Relaxed crystal structures

Na2WCl6 (P21/c), relaxed in r2SCAN+rVV10:
{"group": "P2_1/n", "cell": {"a": 6.531, "b": 6.866, "c": 9.384, "beta": 94.95}, "sites": [["W", "2a", 0, 0, 0], ["Na", "4e", 0.9558, 0.6045, 0.2757], ["Cl", "4e", 0.142, 0.9687, 0.2395], ["Cl", "4e", 0.7023, 0.815, 0.0598], ["Cl", "4e", 0.1627, 0.7066, 0.9402]]}

Na3WCl6 (P21/c), relaxed in r2SCAN+rVV10:
{"group": "P2_1/n", "cell": {"a": 6.547, "b": 7.057, "c": 9.699, "beta": 90.34}, "sites": [["W", "2a", 0, 0, 0], ["Na", "2d", 0, 0, 0.5], ["Na", "4e", 0.9638, 0.5926, 0.2518], ["Cl", "4e", 0.1389, 0.9515, 0.2329], ["Cl", "4e", 0.694, 0.8253, 0.0655], ["Cl", "4e", 0.1614, 0.7029, 0.9292]]}

WCl4 (P21/c), relaxed in r2SCAN+rVV10:
{"group": "P2_1/c", "cell": {"a": 7.077, "b": 5.961, "c": 6.476, "beta": 121.25}, "sites": [["W", "2a", 0, 0, 0], ["Cl", "4e", 0.1362, 0.3274, 0.2591], ["Cl", "4e", 0.3428, 0.8421, 0.2303]]}

CsVWCl7 (P42/mmc), relaxed in r2SCAN+rVV10:
{"group": "P4_2/mmc", "cell": {"a": 7.123, "c": 9.781}, "sites": [["Cs", "2f", 0.5, 0.5, 0.25], ["V", "2a", 0, 0, 0], ["W", "2c", 0, 0.5, 0], ["Cl", "2e", 0, 0, 0.25], ["Cl", "4i", 0, 0.5, 0.2387], ["Cl", "8q", 0.2378, 0.2549, 0]]}

CsMnWCl7 (P42/mmc), relaxed in r2SCAN+rVV10:
{"group": "P4_2/mmc", "cell": {"a": 7.303, "c": 9.732}, "sites": [["Cs", "2f", 0.5, 0.5, 0.25], ["Mn", "2a", 0, 0, 0], ["W", "2c", 0, 0.5, 0], ["Cl", "2e", 0, 0, 0.25], ["Cl", "4i", 0, 0.5, 0.2393], ["Cl", "8q", 0.2328, 0.2646, 0]]}

CsFeWCl7 (P42/mmc), relaxed in r2SCAN+rVV10:
{"group": "P4_2/mmc", "cell": {"a": 7.256, "c": 9.552}, "sites": [["Cs", "2f", 0.5, 0.5, 0.25], ["Fe", "2a", 0, 0, 0], ["W", "2c", 0, 0.5, 0], ["Cl", "2e", 0, 0, 0.25], ["Cl", "4i", 0, 0.5, 0.2438], ["Cl", "8q", 0.2302, 0.2594, 0]]}

FeWCl7 (Ama2), relaxed in r2SCAN+rVV10:
{"group": "Ama2", "cell": {"a": 9.417, "b": 9.988, "c": 9.978}, "sites": [["Fe", "4b", 0.25, 0.0096, 0], ["W", "4b", 0.25, 0.2496, 0.2385], ["Cl", "4a", 0, 0, 0.9905], ["Cl", "4b", 0.25, 0.0102, 0.2446], ["Cl", "4b", 0.25, 0.254, 0.9984], ["Cl", "4b", 0.25, 0.2561, 0.4754], ["Cl", "4b", 0.25, 0.4866, 0.2461], ["Cl", "8c", 0.0101, 0.2483, 0.2355]]}

MnWCl7 (P42/mmc), relaxed in r2SCAN+rVV10:
{"group": "P4_2/mmc", "cell": {"a": 7.216, "c": 9.552}, "sites": [["Mn", "2a", 0, 0, 0], ["W", "2c", 0, 0.5, 0], ["Cl", "2e", 0, 0, 0.25], ["Cl", "4i", 0, 0.5, 0.2371], ["Cl", "8q", 0.2333, 0.2678, 0]]}

MnWCl7 (P42/mmc), relaxed in r2SCAN+U:
{"group": "P4_2/mmc", "cell": {"a": 7.396, "c": 9.712}, "sites": [["Mn", "2a", 0, 0, 0], ["W", "2c", 0, 0.5, 0], ["Cl", "2e", 0, 0, 0.25], ["Cl", "4i", 0, 0.5, 0.2336], ["Cl", "8q", 0.2268, 0.2702, 0]]}

CoWCl7 (P42/mmc), relaxed in r2SCAN+rVV10:
{"group": "P4_2/mmc", "cell": {"a": 7.17, "c": 9.268}, "sites": [["Co", "2a", 0, 0, 0], ["W", "2c", 0, 0.5, 0], ["Cl", "2e", 0, 0, 0.25], ["Cl", "4i", 0, 0.5, 0.2443], ["Cl", "8q", 0.2283, 0.2613, 0]]}

MnWCl7 (C2/m), relaxed in r2SCAN+rVV10:
{"group": "C2/m", "cell": {"a": 6.151, "b": 24.998, "c": 6.111, "beta": 109.99}, "sites": [["Mn", "4g", 0, 0.0656, 0], ["W", "4g", 0, 0.3507, 0], ["Cl", "4i", 0.2319, 0, 0.2601], ["Cl", "8j", 0.2594, 0.1431, 0.2282], ["Cl", "8j", 0.7318, 0.0791, 0.2328], ["Cl", "8j", 0.7287, 0.2106, 0.2439]]}

MnWCl7 (P1), relaxed in r2SCAN+rVV10:
{"group": "P1", "cell": {"a": 6.077, "b": 7.091, "c": 10.818, "alpha": 89.74, "beta": 83.96, "gamma": 73.22}, "sites": [["Mn", "1a", 0, 0, 0], ["Mn", "1a", 0.0157, 0.4953, 0.0197], ["W", "1a", 0.1677, 0.7102, 0.7063], ["W", "1a", 0.8538, 0.2855, 0.3147], ["Cl", "1a", 0.0257, 0.7417, 0.5202], ["Cl", "1a", 0.1262, 0.9965, 0.2275], ["Cl", "1a", 0.135, 0.4512, 0.2346], ["Cl", "1a", 0.2693, 0.1837, 0.9441], ["Cl", "1a", 0.3049, 0.675, 0.9206], ["Cl", "1a", 0.4148, 0.8883, 0.6609], ["Cl", "1a", 0.4232, 0.411, 0.6549], ["Cl", "1a", 0.5983, 0.583, 0.3555], ["Cl", "1a", 0.6024, 0.1102, 0.373], ["Cl", "1a", 0.7138, 0.3175, 0.0999], ["Cl", "1a", 0.7478, 0.8111, 0.0758], ["Cl", "1a", 0.879, 0.011, 0.7852], ["Cl", "1a", 0.8965, 0.5511, 0.7922], ["Cl", "1a", 0.9994, 0.2508, 0.4994]]}
